Relaxed structures: P-4m2 InGaAs2(100) [zincblende (110)] on Fd-3m Bi2Sn2O7(110)

3 cells of InGaAs2(100) on 1 of Bi2Sn2O7(110), with [011] along [1-10]; the film is strained by +4.9% and +3.3% in the plane and −2.1% along its normal. The learned potential PET-MAD placed the film on the substrate, for up to three pairs of terminations. DFT then relaxed up to 6 Å on each side of the interface, with the rest of the substrate held and the rest of the film rigid, and the same atoms of each slab alone.

The interface (36 As, 20 Bi, 18 Ga, 18 In, 70 O and 20 Sn atoms), relaxed in r2SCAN+rVV10:
182
Lattice="7.5026 0 0 0 10.6103 0 0 0 57.6" pbc="T T F"
O 1.162 7.92 7.056
O 5.667 8.4 7.126
Bi 3.982 9.717 7.442
Sn 7.355 9.354 7.609
O 1.327 0.117 7.806
O 5.915 0.245 7.869
Bi 1.624 6.994 8.88
O 3.705 0.93 9.001
O 3.426 8.52 9.115
O 4.085 4.672 9.332
Sn 1.729 1.243 9.41
O 7.471 2.264 9.43
O 0.13 8.498 9.441
Sn 5.66 1.369 9.521
O 7.377 5.555 9.476
Bi 5.396 6.329 9.555
O 2.171 2.694 10.807
O 5.955 10.568 10.915
O 1.603 10.588 10.979
O 5.252 2.572 11.054
Bi 0.252 4.082 11.145
Sn 3.759 3.959 11.215
Bi 3.635 9.12 11.347
Sn 7.491 9.263 11.326
O 5.225 5.378 11.595
O 5.96 7.955 11.635
O 2.199 5.226 11.66
O 1.601 8.015 11.668
O 3.751 0 13.154
Bi 1.876 1.326 13.154
Bi 5.627 1.326 13.154
O 0 2.653 13.154
O 3.751 3.116 13.154
O 0 5.769 13.154
Sn 1.876 6.631 13.154
Sn 5.627 6.631 13.154
O 3.751 7.494 13.154
O 0 10.147 13.154
O 2.203 5.305 14.702
O 5.299 5.305 14.702
O 1.548 7.958 14.702
O 5.955 7.958 14.702
Bi 0 3.979 15.03
Sn 3.751 3.979 15.03
Sn 0 9.284 15.03
Bi 3.751 9.284 15.03
O 1.548 0 15.357
O 5.955 0 15.357
O 2.203 2.653 15.357
O 5.299 2.653 15.357
O 3.751 0.463 16.905
Sn 1.876 1.326 16.905
Sn 5.627 1.326 16.905
O 0 2.189 16.905
O 3.751 4.842 16.905
O 0 5.305 16.905
Bi 1.876 6.631 16.905
Bi 5.627 6.631 16.905
O 3.751 7.958 16.905
O 0 8.421 16.905
O 1.548 0 18.453
O 5.955 0 18.453
O 2.203 2.653 18.453
O 5.299 2.653 18.453
Bi 0 3.979 18.781
Sn 3.751 3.979 18.781
Sn 0 9.284 18.781
Bi 3.751 9.284 18.781
O 2.203 5.305 19.109
O 5.299 5.305 19.109
O 1.548 7.958 19.109
O 5.955 7.958 19.109
Bi 2.079 1.516 20.544
O 0.104 2.514 20.623
O 0.007 5.757 20.596
Sn 5.653 6.627 20.616
O 3.595 3.271 20.692
Sn 1.848 6.595 20.654
O 3.739 7.43 20.665
O 7.339 10.077 20.679
O 3.817 10.467 20.745
Bi 5.814 1.111 20.837
O 1.505 8.021 22.082
O 5.29 5.388 22.216
O 6 7.89 22.212
O 2.288 5.428 22.388
Bi 3.453 9.096 22.474
Sn 3.836 4.009 22.603
Sn 7.452 9.283 22.561
Bi 7.5 3.772 22.745
O 5.474 2.786 22.838
O 1.612 10.491 22.774
O 2.476 2.535 22.915
O 6.16 0.186 23.02
Bi 5.682 6.585 24.131
Sn 1.927 1.16 24.273
O 7.319 5.302 24.286
O 0.267 2.233 24.419
O 7.365 8.361 24.391
O 3.825 4.857 24.489
O 3.729 0.247 24.556
Bi 2.07 6.108 24.558
O 3.267 7.97 24.611
Sn 5.662 1.572 24.682
O 1.476 10.437 25.767
Sn 7.445 9.162 26.174
Bi 3.355 9.41 26.214
O 6.308 0.11 26.649
O 5.931 7.913 26.83
O 1.441 8.103 27.022
As 1.075 4.718 27.953
As 3.517 1.281 28.107
Ga 5.791 0.245 28.451
Ga 0.982 7.144 28.583
As 6.117 8.213 28.641
Ga 3.13 3.631 28.733
In 7.308 3.792 30.125
In 2.238 0.294 30.198
As 7.195 1.123 30.283
As 4.709 4.544 30.353
In 4.531 7.156 30.417
As 2.15 8.213 30.43
Ga 5.979 0.272 32.293
As 3.588 1.197 32.297
As 1.084 4.747 32.267
As 6.086 8.301 32.264
Ga 3.456 3.734 32.353
Ga 0.935 7.308 32.363
In 2.207 0.24 34.33
As 7.162 1.089 34.328
In 7.208 3.777 34.33
As 4.661 4.626 34.328
In 4.708 7.314 34.33
As 2.16 8.163 34.328
Ga 5.979 0.238 36.349
Ga 3.479 3.775 36.349
Ga 0.978 7.311 36.349
As 3.606 1.21 36.35
As 1.105 4.747 36.35
As 6.107 8.283 36.35
In 2.207 0.24 38.371
As 7.162 1.089 38.369
In 7.208 3.777 38.371
As 4.661 4.626 38.369
In 4.708 7.314 38.371
As 2.16 8.163 38.369
Ga 5.979 0.238 40.39
As 3.606 1.21 40.391
Ga 3.479 3.775 40.39
As 1.105 4.747 40.391
Ga 0.978 7.311 40.39
As 6.107 8.283 40.391
In 2.207 0.24 42.413
As 7.162 1.089 42.41
In 7.208 3.777 42.413
As 4.661 4.626 42.41
In 4.708 7.314 42.413
As 2.16 8.163 42.41
Ga 5.979 0.238 44.431
As 3.606 1.21 44.432
Ga 3.479 3.775 44.431
As 1.105 4.747 44.432
Ga 0.978 7.311 44.431
As 6.107 8.283 44.432
In 2.206 0.223 46.44
In 7.208 3.76 46.44
In 4.707 7.297 46.44
As 7.143 1.061 46.459
As 4.642 4.597 46.459
As 2.141 8.134 46.459
Ga 5.974 0.235 48.526
As 3.61 1.218 48.506
Ga 3.473 3.772 48.526
As 1.109 4.755 48.506
Ga 0.972 7.309 48.526
As 6.111 8.291 48.506
In 6.861 3.525 50.019
In 4.36 7.061 50.019
In 1.859 10.598 50.019
As 7.009 0.975 50.644
As 4.508 4.512 50.644
As 2.007 8.049 50.644

The strained slab of P-4m2 InGaAs2(100) [zincblende (110)] alone (36 As, 18 Ga and 18 In atoms), relaxed in r2SCAN+rVV10:
72
Lattice="7.5026 0 0 0 10.6103 0 0 0 35.84" pbc="T T F"
As 3.558 1.507 6.614
As 1.057 5.043 6.614
As 6.059 8.58 6.614
Ga 5.679 0.354 7.358
Ga 3.178 3.891 7.358
Ga 0.678 7.427 7.358
In 2.271 0.595 8.764
In 7.272 4.131 8.764
In 4.772 7.668 8.764
As 7.232 1.452 8.913
As 4.731 4.988 8.913
As 2.231 8.525 8.913
Ga 6.005 0.589 10.921
As 3.619 1.557 10.865
Ga 3.504 4.126 10.921
As 1.118 5.093 10.865
Ga 1.003 7.662 10.921
As 6.12 8.63 10.865
In 2.246 0.591 12.92
As 7.201 1.44 12.917
In 7.248 4.128 12.92
As 4.7 4.977 12.917
In 4.747 7.665 12.92
As 2.199 8.514 12.917
Ga 6.019 0.589 14.938
As 3.645 1.561 14.94
Ga 3.518 4.126 14.938
As 1.144 5.098 14.94
Ga 1.017 7.663 14.938
As 6.146 8.634 14.94
In 2.246 0.591 16.961
As 7.201 1.44 16.958
In 7.248 4.128 16.961
As 4.7 4.977 16.958
In 4.747 7.665 16.961
As 2.199 8.514 16.958
Ga 6.019 0.589 18.979
As 3.645 1.561 18.981
Ga 3.518 4.126 18.979
As 1.144 5.098 18.981
Ga 1.017 7.663 18.979
As 6.146 8.634 18.981
In 2.246 0.591 21.002
As 7.201 1.44 21
In 7.248 4.128 21.002
As 4.7 4.977 21
In 4.747 7.665 21.002
As 2.199 8.514 21
Ga 6.019 0.589 23.021
As 3.645 1.561 23.022
Ga 3.518 4.126 23.021
As 1.144 5.098 23.022
Ga 1.017 7.663 23.021
As 6.146 8.634 23.022
In 2.245 0.574 25.03
As 7.182 1.412 25.049
In 7.247 4.111 25.03
As 4.681 4.949 25.049
In 4.746 7.648 25.03
As 2.18 8.485 25.049
Ga 6.013 0.586 27.115
As 3.649 1.569 27.096
Ga 3.512 4.123 27.115
As 1.149 5.106 27.096
Ga 1.012 7.66 27.115
As 6.15 8.643 27.096
In 1.899 0.339 28.609
In 6.9 3.876 28.609
In 4.399 7.413 28.609
As 7.048 1.327 29.233
As 4.547 4.863 29.233
As 2.046 8.4 29.233

The interface (36 As, 20 Bi, 18 Ga, 18 In, 70 O and 20 Sn atoms), relaxed in r2SCAN+rVV10:
182
Lattice="7.5026 0 0 0 10.6103 0 0 0 57.6" pbc="T T F"
O 1.162 7.92 6.916
O 5.667 8.4 6.986
Bi 3.982 9.717 7.303
Sn 7.355 9.354 7.469
O 1.327 0.117 7.666
O 5.915 0.245 7.73
Bi 1.624 6.994 8.741
O 3.705 0.93 8.861
O 3.426 8.52 8.975
O 4.085 4.672 9.193
Sn 1.729 1.243 9.27
O 7.471 2.264 9.29
O 7.377 5.555 9.337
O 0.13 8.498 9.302
Sn 5.66 1.369 9.381
Bi 5.396 6.329 9.416
O 2.171 2.694 10.667
O 1.603 10.588 10.84
O 5.955 10.568 10.776
O 5.252 2.572 10.915
Bi 0.252 4.082 11.006
Sn 3.759 3.959 11.075
Bi 3.635 9.12 11.207
Sn 7.491 9.263 11.187
O 2.199 5.226 11.521
O 5.225 5.378 11.455
O 1.601 8.015 11.528
O 5.96 7.955 11.496
O 3.751 0 13.015
Bi 1.876 1.326 13.015
Bi 5.627 1.326 13.015
O 0 2.653 13.015
O 3.751 3.116 13.015
O 0 5.769 13.015
Sn 1.876 6.631 13.015
Sn 5.627 6.631 13.015
O 3.751 7.494 13.015
O 0 10.147 13.015
O 2.203 5.305 14.563
O 5.299 5.305 14.563
O 1.548 7.958 14.563
O 5.955 7.958 14.563
Bi 0 3.979 14.89
Sn 3.751 3.979 14.89
Sn 0 9.284 14.89
Bi 3.751 9.284 14.89
O 1.548 0 15.218
O 5.955 0 15.218
O 2.203 2.653 15.218
O 5.299 2.653 15.218
O 3.751 0.463 16.766
Sn 1.876 1.326 16.766
Sn 5.627 1.326 16.766
O 0 2.189 16.766
O 3.751 4.842 16.766
O 0 5.305 16.766
Bi 1.876 6.631 16.766
Bi 5.627 6.631 16.766
O 3.751 7.958 16.766
O 0 8.421 16.766
O 1.548 0 18.314
O 5.955 0 18.314
O 2.203 2.653 18.314
O 5.299 2.653 18.314
Bi 0 3.979 18.642
Sn 3.751 3.979 18.642
Sn 0 9.284 18.642
Bi 3.751 9.284 18.642
O 2.203 5.305 18.969
O 5.299 5.305 18.969
O 1.548 7.958 18.969
O 5.955 7.958 18.969
Bi 2.079 1.516 20.394
O 0 5.768 20.45
O 0.1 2.518 20.474
Sn 1.845 6.596 20.506
Sn 5.649 6.624 20.477
O 3.736 7.437 20.522
O 7.348 10.052 20.55
O 3.603 3.251 20.552
O 3.818 10.497 20.582
Bi 5.82 1.106 20.713
O 1.515 7.974 22
O 5.286 5.373 22.078
O 5.988 7.872 22.089
O 2.289 5.389 22.183
Bi 3.486 9.115 22.336
Sn 7.449 9.261 22.434
Sn 3.834 3.981 22.47
Bi 7.501 3.71 22.637
O 5.465 2.754 22.709
O 1.61 10.458 22.664
O 2.454 2.524 22.78
O 6.153 0.163 22.895
Bi 5.675 6.529 23.99
Sn 1.933 1.139 24.149
O 7.335 5.252 24.162
O 0.255 2.186 24.308
O 3.775 4.879 24.336
Bi 2.044 6.194 24.271
O 7.376 8.304 24.25
O 3.75 0.256 24.412
O 3.394 7.986 24.422
Sn 5.66 1.514 24.595
O 1.525 10.439 25.677
Sn 0.007 9.096 26.026
Bi 3.407 9.377 26.074
O 6.29 0.036 26.271
O 1.582 8.041 26.728
O 6.077 7.867 26.898
As 0.974 4.574 28.015
As 3.514 1.158 28.17
In 5.999 0.407 28.365
In 3.349 3.713 28.617
In 1.208 7.096 28.586
As 6.316 8.3 28.669
Ga 2.507 0.367 30.241
As 0.129 1.327 30.205
Ga 0.046 3.863 30.19
As 5.122 4.804 30.198
As 2.652 8.394 30.309
Ga 4.882 7.304 30.369
In 6.228 0.333 32.239
As 3.66 1.155 32.291
In 3.716 3.841 32.271
As 1.151 4.698 32.266
In 1.215 7.385 32.29
As 6.173 8.239 32.284
Ga 2.478 0.319 34.294
As 0.104 1.291 34.296
Ga 7.479 3.856 34.294
As 5.106 4.828 34.296
Ga 4.979 7.393 34.294
As 2.605 8.365 34.296
In 6.208 0.322 36.317
As 3.66 1.171 36.315
In 3.707 3.858 36.317
As 1.159 4.708 36.315
In 1.206 7.395 36.317
As 6.161 8.244 36.315
Ga 2.478 0.319 38.336
As 0.104 1.291 38.337
Ga 7.479 3.856 38.336
As 5.106 4.828 38.337
Ga 4.979 7.393 38.336
As 2.605 8.365 38.337
In 6.208 0.322 40.358
As 3.66 1.171 40.356
In 3.707 3.858 40.358
As 1.159 4.708 40.356
In 1.206 7.395 40.358
As 6.161 8.244 40.356
Ga 2.478 0.319 42.377
As 0.104 1.291 42.378
Ga 7.479 3.856 42.377
As 5.106 4.828 42.378
Ga 4.979 7.393 42.377
As 2.605 8.365 42.378
In 6.208 0.322 44.4
As 3.66 1.171 44.397
In 3.707 3.858 44.4
As 1.159 4.708 44.397
In 1.206 7.395 44.4
As 6.161 8.244 44.397
Ga 2.459 0.32 46.395
As 0.074 1.286 46.448
Ga 7.46 3.857 46.395
As 5.076 4.823 46.448
Ga 4.96 7.393 46.395
As 2.575 8.36 46.448
As 3.677 1.181 48.403
As 1.176 4.718 48.403
As 6.178 8.254 48.403
In 6.221 0.328 48.558
In 3.72 3.864 48.558
In 1.219 7.401 48.558
Ga 2.136 0.103 49.973
Ga 7.138 3.639 49.973
Ga 4.637 7.176 49.973
As 0.003 1.243 50.708
As 5.004 4.78 50.708
As 2.503 8.317 50.708

The strained slab of P-4m2 InGaAs2(100) [zincblende (110)] alone (36 As, 18 Ga and 18 In atoms), relaxed in r2SCAN+rVV10:
72
Lattice="7.5026 0 0 0 10.6103 0 0 0 35.84" pbc="T T F"
As 3.484 1.373 6.626
As 0.983 4.91 6.626
As 5.985 8.447 6.626
In 5.836 0.383 7.236
In 3.335 3.92 7.236
In 0.834 7.457 7.236
Ga 2.45 0.642 8.736
As 0.079 1.618 8.739
Ga 7.452 4.179 8.736
As 5.08 5.155 8.739
Ga 4.951 7.716 8.736
As 2.579 8.692 8.739
In 6.177 0.632 10.801
As 3.604 1.466 10.799
In 3.676 4.168 10.801
As 1.103 5.003 10.799
In 1.175 7.705 10.801
As 6.104 8.54 10.799
Ga 2.434 0.641 12.822
As 0.061 1.613 12.823
Ga 7.436 4.177 12.822
As 5.063 5.149 12.823
Ga 4.935 7.714 12.822
As 2.562 8.686 12.823
In 6.164 0.643 14.845
As 3.617 1.492 14.842
In 3.663 4.179 14.845
As 1.116 5.029 14.842
In 1.163 7.716 14.845
As 6.118 8.566 14.842
Ga 2.434 0.641 16.863
As 0.061 1.613 16.865
Ga 7.436 4.177 16.863
As 5.063 5.149 16.865
Ga 4.935 7.714 16.863
As 2.562 8.686 16.865
In 6.164 0.643 18.886
As 3.617 1.492 18.884
In 3.663 4.179 18.886
As 1.116 5.029 18.884
In 1.163 7.716 18.886
As 6.118 8.566 18.884
Ga 2.434 0.641 20.904
As 0.061 1.613 20.906
Ga 7.436 4.177 20.904
As 5.063 5.149 20.906
Ga 4.935 7.714 20.904
As 2.562 8.686 20.906
In 6.164 0.643 22.927
As 3.617 1.492 22.925
In 3.663 4.179 22.927
As 1.116 5.029 22.925
In 1.163 7.716 22.927
As 6.118 8.566 22.925
Ga 2.415 0.641 24.923
Ga 7.417 4.178 24.923
Ga 4.916 7.715 24.923
As 0.031 1.607 24.976
As 5.033 5.144 24.976
As 2.532 8.681 24.976
As 3.633 1.502 26.931
As 1.132 5.039 26.931
As 6.134 8.575 26.931
In 6.177 0.649 27.086
In 3.676 4.185 27.086
In 1.176 7.722 27.086
Ga 2.092 0.424 28.501
Ga 7.094 3.961 28.501
Ga 4.593 7.497 28.501
As 7.462 1.564 29.236
As 4.961 5.101 29.236
As 2.46 8.638 29.236
